Relaxed structures from a DFT study of interstitial H at the prismatic stacking fault on (11-20) in AlN (P63mc)

They can include metastable forms and reference structures, such as a clean host or a free molecule. Learned potentials proposed many of the starting structures, and made any amorphous part.

A guest at one site (Al120HN120, charge +1), relaxed in r2SCAN:
241
Lattice="9.9579 0 0 0 10.7633 0 -2.4895 0 23.4933" pbc="T T T"
Al 0.007 0.9 0.709
N 3.088 0.9 0.72
Al 4.988 0.9 0.709
N 8.066 0.901 0.718
N 0.598 4.488 0.718
Al 2.497 4.491 0.708
N 5.577 4.489 0.718
Al 7.477 4.49 0.71
Al 0.008 6.282 0.71
N 3.087 6.284 0.719
Al 4.988 6.283 0.711
N 8.066 6.282 0.718
N 0.597 9.871 0.719
Al 2.496 9.871 0.71
N 5.576 9.871 0.72
Al 7.476 9.87 0.71
N 0.597 1.797 2.274
Al 2.496 1.801 2.255
N 5.571 1.8 2.272
Al 7.472 1.801 2.259
Al 0.004 3.593 2.262
N 3.083 3.594 2.274
Al 4.985 3.595 2.262
N 8.063 3.592 2.272
N 0.595 7.181 2.271
Al 2.494 7.186 2.259
N 5.574 7.182 2.272
Al 7.474 7.18 2.263
Al 0.001 8.972 2.261
N 3.083 8.981 2.277
Al 4.985 8.974 2.264
N 8.061 8.975 2.273
Al -0.012 0.895 3.806
N 3.079 0.911 3.848
Al 4.994 0.905 3.815
N 8.054 0.901 3.821
N 0.594 4.49 3.824
Al 2.492 4.515 3.803
N 5.57 4.489 3.824
Al 7.469 4.494 3.814
Al 0.002 6.285 3.816
N 3.086 6.298 3.822
Al 4.986 6.285 3.817
N 8.061 6.285 3.824
N 0.588 9.87 3.828
Al 2.481 9.868 3.815
N 5.564 9.872 3.831
Al 7.467 9.868 3.818
Al 2.415 1.908 5.289
N 0.564 1.803 5.378
N 5.577 1.798 5.385
Al 7.482 1.807 5.365
Al -0.017 3.611 5.372
N 3.083 3.623 5.373
Al 4.99 3.598 5.374
N 8.053 3.6 5.377
N 0.595 7.177 5.38
Al 2.494 7.176 5.372
N 5.57 7.174 5.382
Al 7.471 7.174 5.375
Al -0.01 8.961 5.366
N 3.079 8.991 5.398
Al 4.994 8.962 5.378
N 8.055 8.972 5.377
H 3.417 0.375 5.967
N 3.127 0.849 6.841
Al -0.02 0.882 6.923
N 8.043 0.905 6.933
N 0.595 4.479 6.929
Al 2.489 4.51 6.927
N 5.572 4.477 6.933
Al 7.472 4.498 6.932
Al 0 6.273 6.93
N 3.084 6.293 6.933
Al 4.985 6.271 6.932
N 8.062 6.288 6.932
N 0.567 9.85 6.94
N 5.58 9.856 6.94
Al 7.483 9.859 6.934
Al 5.139 0.902 6.962
Al 2.422 9.753 6.981
N 0.624 1.77 8.458
Al 2.491 1.828 8.515
N 5.597 1.796 8.506
Al 7.494 1.823 8.507
Al 0.012 3.568 8.484
N 3.099 3.578 8.463
Al 4.996 3.577 8.493
N 8.081 3.597 8.48
N 0.605 7.16 8.485
Al 2.495 7.171 8.505
N 5.582 7.162 8.485
Al 7.473 7.188 8.495
Al -0.012 8.931 8.511
Al 4.994 8.939 8.501
N 3.095 8.955 8.504
N 8.065 8.971 8.489
Al 0.025 0.884 10.012
N 3.106 0.935 9.979
Al 5.005 0.885 10.024
N 8.091 0.956 10.01
N 0.617 4.406 10.006
N 5.592 4.418 10.01
Al 2.511 4.475 10.016
Al 7.489 4.485 10.017
Al 0.017 6.263 10.016
N 3.104 6.321 10.01
Al 5 6.27 10.018
N 8.08 6.335 10.009
N 0.61 9.796 10.011
Al 2.502 9.848 10.03
N 5.59 9.802 10.011
Al 7.486 9.865 10.02
Al 2.512 0.89 11.818
Al 7.492 0.893 11.822
N 0.619 0.959 11.805
N 5.593 0.958 11.813
N 3.105 4.407 11.81
N 8.083 4.415 11.811
Al 0.021 4.478 11.82
Al 5.002 4.482 11.822
N 0.614 6.331 11.81
Al 2.51 6.262 11.822
N 5.592 6.337 11.813
Al 7.489 6.271 11.821
N 3.106 9.804 11.814
N 8.08 9.802 11.814
Al 0.017 9.866 11.823
Al 5.003 9.864 11.825
Al 0.018 1.812 13.337
N 3.104 1.779 13.335
Al 4.996 1.813 13.341
N 8.084 1.782 13.339
N 0.614 3.591 13.34
Al 2.505 3.56 13.34
N 5.593 3.593 13.341
Al 7.485 3.563 13.34
Al 0.016 7.191 13.336
N 3.102 7.162 13.336
Al 4.994 7.192 13.339
N 8.082 7.163 13.338
Al 2.505 8.943 13.34
Al 7.484 8.943 13.341
N 0.613 8.974 13.338
N 5.592 8.974 13.341
N 0.606 0.901 14.887
Al 2.505 0.883 14.896
N 5.585 0.902 14.889
Al 7.484 0.884 14.897
Al 0.015 4.492 14.896
N 3.096 4.474 14.887
Al 4.994 4.492 14.897
N 8.075 4.474 14.889
N 0.606 6.284 14.888
Al 2.504 6.265 14.896
N 5.585 6.284 14.889
Al 7.483 6.266 14.897
Al 0.015 9.873 14.897
N 3.095 9.855 14.888
Al 4.994 9.873 14.898
N 8.074 9.856 14.889
Al 0.017 1.794 16.444
N 3.096 1.789 16.44
Al 4.996 1.795 16.446
N 8.075 1.79 16.441
N 0.606 3.588 16.442
Al 2.506 3.583 16.445
N 5.585 3.588 16.442
Al 7.485 3.583 16.446
Al 0.016 7.176 16.445
N 3.095 7.171 16.441
Al 4.996 7.176 16.446
N 8.074 7.171 16.441
N 0.606 8.97 16.442
Al 2.506 8.964 16.446
N 5.585 8.97 16.443
Al 7.485 8.965 16.446
N 0.606 0.897 17.996
Al 2.505 0.895 17.997
N 5.584 0.897 17.997
Al 7.484 0.895 17.997
N -1.884 4.483 17.996
Al 0.016 4.485 17.997
N 3.095 4.483 17.996
Al 4.995 4.485 17.997
N 0.605 6.279 17.997
Al 2.505 6.277 17.997
N 5.584 6.279 17.997
Al 7.484 6.277 17.997
N -1.884 9.865 17.997
Al 0.016 9.867 17.997
N 3.095 9.865 17.996
Al 4.995 9.867 17.998
Al 0.015 1.795 19.548
N 3.094 1.794 19.549
Al 4.994 1.795 19.548
Al 2.504 3.588 19.548
Al 7.483 3.588 19.549
N -1.885 7.176 19.55
Al 0.015 7.177 19.548
N 3.094 7.176 19.55
Al 4.994 7.177 19.549
Al 2.504 8.969 19.549
Al 7.483 8.969 19.549
N -1.885 1.794 19.55
N 0.604 3.588 19.551
N 5.583 3.588 19.551
N 0.604 8.97 19.551
N 5.583 8.97 19.551
N 0.603 0.898 21.105
Al 2.503 0.898 21.1
N 5.582 0.898 21.104
Al 7.481 0.898 21.1
N -1.887 4.486 21.104
Al 0.013 4.487 21.099
N 3.092 4.487 21.103
Al 4.992 4.487 21.1
N 0.603 6.28 21.104
Al 2.502 6.28 21.1
N 5.582 6.28 21.105
Al 7.481 6.28 21.1
N -1.887 9.868 21.104
Al 0.013 9.868 21.1
N 3.092 9.868 21.104
Al 4.992 9.868 21.1
N -1.889 1.797 22.658
Al 0.011 1.798 22.651
N 3.09 1.797 22.658
Al 4.99 1.797 22.651
N 0.601 3.59 22.658
Al 2.501 3.591 22.651
N 5.579 3.59 22.658
Al 7.479 3.591 22.651
N -1.889 7.179 22.658
Al 0.01 7.179 22.651
N 3.09 7.179 22.657
Al 4.99 7.179 22.652
N 0.6 8.973 22.66
Al 2.5 8.972 22.652
N 5.579 8.972 22.659
Al 7.479 8.972 22.652

A guest at one site (Al120HN120, charge +1), relaxed in r2SCAN:
241
Lattice="9.9579 0 0 0 10.7633 0 -2.4895 0 23.4933" pbc="T T T"
Al 0.016 0.891 0.713
N 3.095 0.89 0.725
Al 4.995 0.891 0.708
N 8.075 0.893 0.717
N 0.606 4.478 0.721
Al 2.505 4.478 0.713
N 5.584 4.48 0.718
Al 7.484 4.481 0.71
Al 0.015 6.272 0.71
N 3.095 6.271 0.716
Al 4.994 6.273 0.709
N 8.073 6.274 0.716
N 0.605 9.861 0.717
Al 2.504 9.859 0.707
N 5.584 9.862 0.715
Al 7.484 9.862 0.708
N 0.608 1.786 2.28
Al 2.505 1.787 2.268
N 5.583 1.788 2.269
Al 7.485 1.79 2.26
Al 0.014 3.581 2.266
N 3.095 3.576 2.277
Al 4.995 3.583 2.262
N 8.073 3.583 2.272
N 0.603 7.168 2.272
Al 2.502 7.166 2.26
N 5.582 7.171 2.269
Al 7.482 7.171 2.261
Al 0.011 8.961 2.258
N 3.093 8.962 2.267
Al 4.994 8.962 2.257
N 8.071 8.965 2.269
Al 0.015 0.886 3.819
Al 4.997 0.889 3.807
N 8.077 0.894 3.824
N 0.605 4.472 3.83
Al 2.502 4.473 3.818
N 5.581 4.48 3.823
Al 7.482 4.483 3.815
Al 0.01 6.268 3.815
N 3.092 6.262 3.82
Al 4.993 6.273 3.813
N 8.069 6.274 3.822
N 0.6 9.858 3.822
Al 2.496 9.853 3.803
N 5.579 9.863 3.82
Al 7.479 9.863 3.811
N 3.093 0.887 3.855
N 0.616 1.777 5.402
Al 2.492 1.806 5.361
N 5.589 1.801 5.356
Al 7.494 1.803 5.358
Al 0.012 3.587 5.38
N 3.091 3.571 5.401
Al 4.996 3.595 5.371
N 8.073 3.59 5.38
N 0.597 7.168 5.376
Al 2.495 7.154 5.358
N 5.575 7.168 5.375
Al 7.474 7.169 5.369
Al -0.011 8.952 5.355
N 3.088 8.951 5.355
Al 4.995 8.959 5.362
N 8.058 8.966 5.372
Al -0.019 0.884 6.935
Al 5.132 0.9 6.897
N 8.045 0.906 6.93
N 0.595 4.479 6.934
Al 2.489 4.511 6.93
N 5.573 4.478 6.929
Al 7.472 4.499 6.925
Al 0.001 6.273 6.927
N 3.085 6.293 6.929
Al 4.985 6.272 6.925
N 8.062 6.288 6.93
Al 2.426 9.754 6.875
N 0.57 9.852 6.922
N 5.581 9.856 6.922
Al 7.483 9.86 6.923
N 3.128 0.854 7.013
H 3.381 0.402 7.909
N 0.571 1.798 8.486
N 5.583 1.793 8.476
Al 7.48 1.827 8.498
Al -0.019 3.594 8.492
N 3.093 3.636 8.492
Al 4.992 3.581 8.49
N 8.06 3.607 8.484
N 0.604 7.17 8.48
Al 2.494 7.197 8.489
N 5.578 7.168 8.478
Al 7.471 7.194 8.488
Al -0.011 8.941 8.497
Al 4.993 8.945 8.484
N 3.087 8.997 8.461
N 8.063 8.978 8.482
Al 2.412 1.938 8.592
Al -0.009 0.892 10.022
Al 5.005 0.902 10.016
N 3.093 0.96 9.982
N 8.063 0.961 10.009
N 0.608 4.43 10.007
N 5.58 4.429 10.01
Al 2.501 4.533 10.025
Al 7.476 4.498 10.018
Al 0.009 6.285 10.016
Al 4.995 6.286 10.017
N 8.073 6.348 10.009
N 3.098 6.372 10.017
N 0.597 9.807 10.004
N 5.575 9.811 10.001
Al 2.485 9.858 10.017
Al 7.474 9.869 10.014
Al 2.501 0.894 11.82
Al 7.478 0.896 11.823
N 0.607 0.964 11.806
N 5.58 0.965 11.809
N 3.096 4.438 11.813
N 8.075 4.428 11.811
Al 0.013 4.496 11.821
Al 4.993 4.498 11.822
Al 2.502 6.294 11.829
Al 7.484 6.283 11.821
N 0.607 6.351 11.811
N 5.588 6.35 11.812
N 3.093 9.809 11.803
N 8.071 9.806 11.809
Al 0.008 9.869 11.822
Al 4.991 9.871 11.817
Al 0.009 1.821 13.337
N 3.095 1.791 13.331
Al 4.987 1.822 13.338
N 8.074 1.789 13.337
N 0.607 3.601 13.336
Al 2.498 3.574 13.336
N 5.585 3.601 13.337
Al 7.478 3.571 13.337
Al 0.008 7.202 13.341
N 3.098 7.178 13.344
Al 4.99 7.203 13.341
N 8.075 7.172 13.341
N 0.607 8.984 13.338
Al 2.498 8.956 13.34
N 5.584 8.985 13.336
Al 7.476 8.952 13.339
N 0.6 0.909 14.885
Al 2.498 0.893 14.895
N 5.579 0.91 14.886
Al 7.478 0.891 14.896
Al 0.01 4.498 14.896
N 3.09 4.481 14.887
Al 4.989 4.499 14.897
N 8.069 4.48 14.888
N 0.601 6.29 14.888
Al 2.5 6.273 14.899
N 5.58 6.29 14.888
Al 7.479 6.271 14.897
Al 0.009 9.881 14.897
N 3.09 9.865 14.886
Al 4.989 9.881 14.896
N 8.069 9.862 14.887
Al 0.013 1.799 16.445
N 3.092 1.794 16.439
Al 4.993 1.799 16.445
N 8.071 1.793 16.441
N 0.603 3.593 16.44
Al 2.503 3.588 16.445
N 5.582 3.593 16.44
Al 7.482 3.587 16.445
Al 0.014 7.18 16.446
N 3.093 7.176 16.442
Al 4.993 7.181 16.446
N 8.072 7.175 16.442
N 0.603 8.975 16.439
Al 2.503 8.97 16.444
N 5.582 8.975 16.439
Al 7.482 8.969 16.445
N 0.604 0.899 17.995
Al 2.504 0.897 17.996
N 5.583 0.899 17.995
Al 7.483 0.897 17.997
N -1.885 4.484 17.997
Al 0.015 4.486 17.998
N 3.094 4.485 17.996
Al 4.994 4.487 17.997
N 0.605 6.28 17.995
Al 2.504 6.279 17.997
N 5.584 6.28 17.995
Al 7.483 6.278 17.997
N -1.885 9.866 17.996
Al 0.015 9.868 17.997
N 3.094 9.867 17.995
Al 4.994 9.869 17.997
Al 0.016 1.794 19.55
N 3.095 1.793 19.549
Al 4.995 1.794 19.549
N 0.605 3.587 19.55
Al 2.505 3.587 19.548
N 5.585 3.587 19.549
Al 7.484 3.586 19.549
Al 0.016 7.175 19.549
N 3.095 7.175 19.55
Al 4.995 7.176 19.549
N 0.605 8.969 19.548
Al 2.505 8.968 19.547
N 5.584 8.969 19.548
Al 7.484 8.968 19.548
N -1.884 1.793 19.551
N -1.884 7.175 19.55
N 0.606 0.894 21.105
Al 2.506 0.894 21.099
N 5.585 0.895 21.103
Al 7.485 0.894 21.101
N -1.883 4.482 21.105
Al 0.016 4.482 21.102
N 3.095 4.482 21.104
Al 4.995 4.483 21.1
N 0.606 6.275 21.103
Al 2.506 6.276 21.099
N 5.585 6.276 21.102
Al 7.485 6.276 21.1
N -1.884 9.864 21.103
Al 0.016 9.864 21.099
N 3.095 9.865 21.102
Al 4.995 9.865 21.099
Al 2.506 8.965 22.649
N -1.883 1.79 22.661
Al 0.016 1.79 22.655
N 3.095 1.79 22.657
Al 4.996 1.791 22.651
N 0.606 3.583 22.659
Al 2.506 3.584 22.651
N 5.585 3.584 22.657
Al 7.485 3.583 22.653
N -1.884 7.171 22.658
Al 0.016 7.171 22.651
N 3.095 7.172 22.656
Al 4.995 7.172 22.651
N 0.606 8.965 22.655
N 5.585 8.966 22.655
Al 7.484 8.965 22.65

A guest at one site (Al120HN120, charge +1), relaxed in r2SCAN:
241
Lattice="9.9579 0 0 0 10.7633 0 -2.4895 0 23.4933" pbc="T T T"
Al 0.008 0.894 0.707
N 3.09 0.894 0.707
Al 4.99 0.895 0.706
N 8.067 0.896 0.717
N 0.6 4.483 0.716
Al 2.499 4.485 0.705
N 5.579 4.483 0.716
Al 7.478 4.485 0.708
Al 0.01 6.277 0.708
N 3.09 6.276 0.713
Al 4.99 6.277 0.708
N 8.069 6.277 0.716
N 0.6 9.865 0.715
Al 2.499 9.864 0.703
N 5.579 9.865 0.715
Al 7.478 9.865 0.709
Al 2.494 1.794 2.239
N 0.595 1.792 2.271
N 5.576 1.792 2.27
Al 7.475 1.795 2.259
Al 0.005 3.587 2.26
N 3.086 3.584 2.267
Al 4.987 3.586 2.26
N 8.065 3.587 2.27
N 0.598 7.174 2.27
Al 2.497 7.175 2.255
N 5.577 7.174 2.269
Al 7.477 7.174 2.261
Al 0.006 8.966 2.258
N 3.087 8.968 2.264
Al 4.987 8.965 2.257
N 8.065 8.969 2.271
Al -0.004 0.892 3.811
N 3.084 0.892 3.803
Al 4.985 0.889 3.805
N 8.054 0.9 3.828
N 0.594 4.481 3.824
Al 2.492 4.495 3.802
N 5.575 4.48 3.822
Al 7.474 4.486 3.814
Al 0.004 6.277 3.815
N 3.088 6.277 3.814
Al 4.989 6.276 3.813
N 8.064 6.279 3.823
N 0.591 9.865 3.822
Al 2.488 9.86 3.801
N 5.573 9.864 3.82
Al 7.473 9.865 3.814
Al 2.486 1.846 5.273
N 0.596 1.785 5.386
N 5.536 1.785 5.388
Al 7.451 1.8 5.365
Al -0.003 3.59 5.372
N 3.083 3.603 5.374
Al 4.984 3.598 5.371
N 8.055 3.585 5.378
N 0.595 7.174 5.378
Al 2.493 7.157 5.358
N 5.576 7.17 5.377
Al 7.476 7.173 5.372
Al -0.001 8.965 5.366
N 3.091 8.953 5.354
Al 4.991 8.956 5.358
N 8.057 8.975 5.382
Al -0.071 0.886 6.916
N 3.036 0.904 6.914
Al 5.026 0.887 6.943
N 8.019 0.905 6.932
N 0.593 4.476 6.928
Al 2.487 4.506 6.923
N 5.573 4.478 6.929
Al 7.473 4.496 6.926
Al 0.002 6.271 6.927
N 3.084 6.291 6.929
Al 4.986 6.273 6.927
N 8.064 6.285 6.93
Al 2.5 9.741 6.911
N 0.608 9.873 6.927
N 5.543 9.86 6.931
Al 7.453 9.863 6.928
H 2.033 0.9 7.125
N 0.629 1.777 8.465
N 5.557 1.789 8.486
Al 7.459 1.822 8.5
Al 0.002 3.575 8.485
N 3.106 3.638 8.493
Al 5 3.59 8.494
N 8.07 3.593 8.481
N 0.605 7.169 8.479
Al 2.495 7.185 8.497
N 5.585 7.166 8.481
Al 7.478 7.193 8.489
Al 0.002 8.947 8.492
Al 4.99 8.939 8.501
N 3.096 8.972 8.489
N 8.068 8.981 8.476
Al 2.505 1.921 8.645
Al 0.011 0.887 10.014
Al 5.008 0.89 10.032
N 3.112 0.956 10.036
N 8.075 0.961 10.003
N 0.614 4.419 10.004
N 5.595 4.426 10.013
Al 2.507 4.528 10.028
Al 7.49 4.492 10.017
Al 0.014 6.279 10.014
Al 5.003 6.282 10.02
N 8.079 6.344 10.008
N 3.104 6.359 10.02
N 0.609 9.805 10.005
N 5.587 9.805 10.01
Al 2.501 9.861 10.023
Al 7.485 9.866 10.015
Al 2.505 0.882 11.843
Al 7.491 0.892 11.823
N 0.612 0.959 11.808
N 5.596 0.956 11.819
N 3.103 4.43 11.815
N 8.084 4.423 11.811
Al 0.021 4.488 11.82
Al 5 4.493 11.824
N 0.614 6.343 11.81
Al 2.51 6.287 11.832
N 5.593 6.346 11.815
Al 7.489 6.277 11.821
N 3.101 9.797 11.814
N 8.081 9.802 11.809
Al 0.018 9.865 11.821
Al 4.999 9.864 11.826
Al 0.015 1.817 13.339
N 3.103 1.786 13.344
Al 4.996 1.817 13.343
N 8.082 1.785 13.339
N 0.613 3.596 13.337
Al 2.505 3.568 13.34
N 5.592 3.597 13.339
Al 7.484 3.567 13.338
Al 0.014 7.196 13.339
N 3.104 7.17 13.348
Al 4.996 7.197 13.344
N 8.081 7.167 13.34
Al 2.503 8.946 13.346
Al 7.484 8.948 13.34
N 0.612 8.978 13.339
N 5.592 8.978 13.343
N 0.606 0.905 14.887
Al 2.504 0.888 14.902
N 5.585 0.905 14.89
Al 7.483 0.887 14.898
Al 0.015 4.494 14.896
N 3.095 4.477 14.89
Al 4.994 4.495 14.898
N 8.074 4.477 14.888
N 0.606 6.286 14.888
Al 2.504 6.268 14.902
N 5.585 6.286 14.891
Al 7.483 6.268 14.898
Al 0.014 9.877 14.897
N 3.095 9.86 14.89
Al 4.994 9.877 14.9
N 8.074 9.859 14.888
Al 0.016 1.797 16.445
N 3.096 1.792 16.444
Al 4.996 1.797 16.447
N 8.075 1.791 16.441
N 0.606 3.59 16.44
Al 2.506 3.585 16.447
N 5.585 3.59 16.442
Al 7.485 3.585 16.445
Al 0.016 7.178 16.445
N 3.096 7.173 16.444
Al 4.996 7.178 16.447
N 8.075 7.173 16.441
N 0.606 8.972 16.44
Al 2.506 8.967 16.447
N 5.585 8.972 16.442
Al 7.485 8.966 16.445
N 0.606 0.897 17.994
Al 2.506 0.895 17.998
N 5.585 0.897 17.997
Al 7.485 0.895 17.997
N -1.883 4.484 17.996
Al 0.016 4.486 17.996
N 3.096 4.484 17.996
Al 4.995 4.486 17.997
N 0.606 6.279 17.995
Al 2.506 6.277 17.998
N 5.585 6.279 17.997
Al 7.485 6.277 17.997
N -1.883 9.865 17.996
Al 0.016 9.867 17.996
N 3.096 9.866 17.997
Al 4.995 9.867 17.998
N -1.884 1.793 19.549
Al 0.015 1.794 19.546
N 3.095 1.794 19.549
Al 4.995 1.794 19.549
N 0.605 3.587 19.548
Al 2.505 3.587 19.548
N 5.584 3.587 19.549
Al 7.484 3.587 19.548
N -1.884 7.175 19.549
Al 0.015 7.175 19.547
N 3.095 7.175 19.55
Al 4.995 7.175 19.549
N 0.605 8.968 19.547
Al 2.505 8.968 19.548
N 5.584 8.969 19.549
Al 7.484 8.968 19.548
N 0.604 0.895 21.099
Al 2.504 0.896 21.098
N 5.583 0.896 21.103
Al 7.482 0.895 21.098
N -1.885 4.484 21.102
Al 0.014 4.484 21.097
N 3.094 4.484 21.102
Al 4.993 4.484 21.099
N 0.604 6.277 21.101
Al 2.504 6.277 21.099
N 5.583 6.277 21.103
Al 7.482 6.277 21.099
N -1.885 9.866 21.102
Al 0.014 9.865 21.097
N 3.094 9.866 21.102
Al 4.993 9.866 21.099
Al 0.012 1.793 22.644
Al 2.502 3.586 22.65
Al 7.48 3.587 22.65
Al 0.012 7.174 22.648
Al 2.502 8.967 22.649
Al 7.48 8.968 22.649
N -1.888 1.793 22.656
N 3.092 1.793 22.655
Al 4.991 1.794 22.65
N 0.602 3.586 22.654
N 5.581 3.587 22.656
N -1.887 7.175 22.656
N 3.092 7.175 22.656
Al 4.991 7.175 22.651
N 0.602 8.967 22.653
N 5.581 8.968 22.656

A guest at one site (Al120HN120, charge +1), relaxed in r2SCAN:
241
Lattice="9.9579 0 0 0 10.7633 0 -2.4895 0 23.4933" pbc="T T T"
Al 0.009 0.895 0.704
N 3.091 0.893 0.706
Al 4.991 0.894 0.704
N 8.068 0.896 0.715
N 0.601 4.484 0.717
Al 2.5 4.486 0.707
N 5.58 4.483 0.716
Al 7.48 4.485 0.708
Al 0.011 6.277 0.71
N 3.091 6.277 0.717
Al 4.991 6.277 0.709
N 8.07 6.277 0.717
N 0.601 9.866 0.716
Al 2.5 9.863 0.705
N 5.58 9.865 0.716
Al 7.479 9.865 0.708
Al 2.496 1.796 2.233
N 0.598 1.794 2.267
N 5.574 1.793 2.267
Al 7.474 1.796 2.255
Al 0.008 3.59 2.262
N 3.086 3.588 2.272
Al 4.988 3.587 2.258
N 8.066 3.588 2.271
N 0.601 7.174 2.271
Al 2.499 7.174 2.26
N 5.579 7.173 2.27
Al 7.479 7.174 2.262
Al 0.008 8.966 2.258
N 3.09 8.966 2.267
Al 4.991 8.965 2.259
N 8.067 8.969 2.27
Al -0.013 0.888 3.797
N 3.086 0.89 3.795
Al 4.993 0.892 3.808
N 8.057 0.896 3.817
N 0.6 4.485 3.826
Al 2.498 4.497 3.812
N 5.573 4.482 3.821
Al 7.474 4.489 3.813
Al 0.009 6.283 3.819
N 3.089 6.286 3.829
Al 4.99 6.279 3.816
N 8.067 6.28 3.824
N 0.598 9.867 3.82
Al 2.493 9.861 3.801
N 5.576 9.863 3.823
Al 7.476 9.863 3.815
Al 2.421 1.818 5.239
N 0.567 1.79 5.37
N 5.579 1.786 5.375
Al 7.484 1.802 5.36
Al -0.009 3.602 5.371
N 3.081 3.57 5.384
Al 4.996 3.588 5.366
N 8.056 3.595 5.378
N 0.601 7.181 5.381
Al 2.499 7.185 5.376
N 5.576 7.17 5.378
Al 7.479 7.176 5.373
Al 0.013 8.973 5.368
N 3.09 9.001 5.386
Al 4.995 8.959 5.365
N 8.073 8.973 5.378
Al -0.019 0.897 6.929
Al 5.136 0.853 6.929
N 8.044 0.905 6.931
N 3.125 1.005 6.93
H 3.417 1.996 6.933
N 0.59 4.478 6.93
Al 2.481 4.507 6.927
N 5.566 4.471 6.93
Al 7.468 4.498 6.928
Al 0.003 6.277 6.928
N 3.086 6.291 6.931
Al 4.987 6.269 6.929
N 8.063 6.287 6.931
N 5.589 9.831 6.931
N 0.615 9.887 6.931
Al 2.491 9.858 6.93
Al 7.493 9.857 6.929
N 0.573 1.786 8.494
N 5.585 1.78 8.485
Al 7.482 1.821 8.504
Al -0.01 3.585 8.492
N 3.089 3.582 8.478
Al 4.996 3.57 8.497
N 8.064 3.601 8.483
N 0.609 7.175 8.479
Al 2.499 7.204 8.487
N 5.584 7.164 8.482
Al 7.479 7.195 8.491
Al 4.995 8.939 8.499
Al 0.012 8.952 8.496
N 3.098 9.006 8.474
N 8.081 8.979 8.483
Al 2.417 1.849 8.634
Al -0.01 0.883 10.033
N 3.102 0.95 10.037
Al 5.002 0.888 10.024
N 8.065 0.956 10.015
N 0.614 4.426 10.004
N 5.584 4.422 10.011
Al 2.508 4.51 10.014
Al 7.481 4.493 10.018
Al 0.016 6.283 10.014
Al 4.999 6.279 10.018
N 8.078 6.344 10.009
N 3.101 6.356 10.007
N 0.609 9.804 10.013
N 5.586 9.801 10.011
Al 2.501 9.859 10.032
Al 7.483 9.863 10.019
Al 2.501 0.879 11.845
Al 7.48 0.887 11.829
N 0.607 0.954 11.818
N 5.586 0.954 11.817
N 3.099 4.426 11.808
N 8.079 4.421 11.81
Al 0.018 4.49 11.818
Al 4.995 4.49 11.823
N 0.611 6.345 11.81
Al 2.507 6.281 11.824
N 5.59 6.342 11.813
Al 7.487 6.277 11.822
N 3.099 9.792 11.82
N 8.078 9.798 11.814
Al 0.015 9.86 11.828
Al 4.996 9.863 11.827
Al 0.009 1.816 13.343
N 3.098 1.785 13.345
Al 4.99 1.815 13.343
N 8.076 1.784 13.341
N 0.609 3.596 13.336
Al 2.501 3.567 13.337
N 5.587 3.595 13.339
Al 7.48 3.566 13.338
Al 0.012 7.194 13.341
N 3.101 7.164 13.344
Al 4.993 7.194 13.342
N 8.079 7.165 13.342
Al 2.501 8.941 13.349
Al 7.481 8.944 13.343
N 0.61 8.974 13.345
N 5.589 8.975 13.343
N 0.602 0.903 14.89
Al 2.5 0.886 14.903
N 5.581 0.903 14.89
Al 7.479 0.885 14.899
Al 0.012 4.492 14.896
N 3.092 4.474 14.888
Al 4.991 4.493 14.898
N 8.071 4.474 14.888
N 0.603 6.283 14.89
Al 2.501 6.265 14.9
N 5.582 6.283 14.89
Al 7.48 6.266 14.898
Al 0.011 9.875 14.9
N 3.092 9.858 14.892
Al 4.991 9.875 14.9
N 8.071 9.857 14.89
Al 0.014 1.795 16.447
N 3.094 1.79 16.444
Al 4.993 1.795 16.447
N 8.072 1.79 16.442
N 0.604 3.588 16.441
Al 2.504 3.583 16.446
N 5.583 3.588 16.442
Al 7.483 3.583 16.446
Al 0.014 7.176 16.446
N 3.094 7.171 16.443
Al 4.994 7.176 16.447
N 8.073 7.171 16.442
N 0.604 8.97 16.443
Al 2.504 8.964 16.448
N 5.583 8.97 16.443
Al 7.483 8.964 16.447
N 0.604 0.895 17.996
Al 2.504 0.894 17.998
N 5.583 0.896 17.997
Al 7.483 0.894 17.997
N -1.885 4.482 17.996
Al 0.014 4.484 17.996
N 3.094 4.482 17.996
Al 4.993 4.484 17.997
N 0.604 6.277 17.997
Al 2.504 6.275 17.998
N 5.583 6.277 17.997
Al 7.483 6.275 17.998
N -1.885 9.864 17.997
Al 0.014 9.866 17.998
N 3.094 9.864 17.997
Al 4.994 9.866 17.998
N -1.885 1.793 19.549
Al 0.014 1.793 19.546
N 3.094 1.793 19.549
Al 4.993 1.793 19.548
N 0.604 3.586 19.549
Al 2.504 3.586 19.548
N 5.583 3.586 19.549
Al 7.483 3.586 19.548
N -1.885 7.174 19.55
Al 0.014 7.174 19.548
N 3.094 7.174 19.55
Al 4.993 7.174 19.549
N 0.604 8.967 19.549
Al 2.504 8.967 19.549
Al 7.483 8.967 19.548
N 5.583 8.967 19.55
N 0.604 0.894 21.099
Al 2.504 0.895 21.098
N 5.583 0.895 21.102
Al 7.482 0.895 21.098
N -1.886 4.484 21.103
Al 0.014 4.484 21.098
N 3.093 4.484 21.102
Al 4.993 4.484 21.099
N 0.604 6.276 21.103
Al 2.503 6.277 21.099
N 5.583 6.277 21.103
Al 7.482 6.277 21.1
N -1.886 9.865 21.103
Al 0.014 9.865 21.098
N 3.093 9.865 21.103
Al 4.993 9.865 21.099
Al 0.012 1.793 22.643
Al 4.991 1.794 22.648
Al 2.502 3.586 22.649
Al 2.503 8.967 22.65
Al 7.481 8.967 22.65
N -1.887 1.793 22.654
N 3.092 1.793 22.654
N 0.602 3.586 22.656
N 5.581 3.586 22.656
Al 7.481 3.587 22.65
N -1.887 7.174 22.657
Al 0.013 7.174 22.65
N 3.092 7.174 22.656
Al 4.992 7.174 22.651
N 0.603 8.966 22.655
N 5.582 8.968 22.656
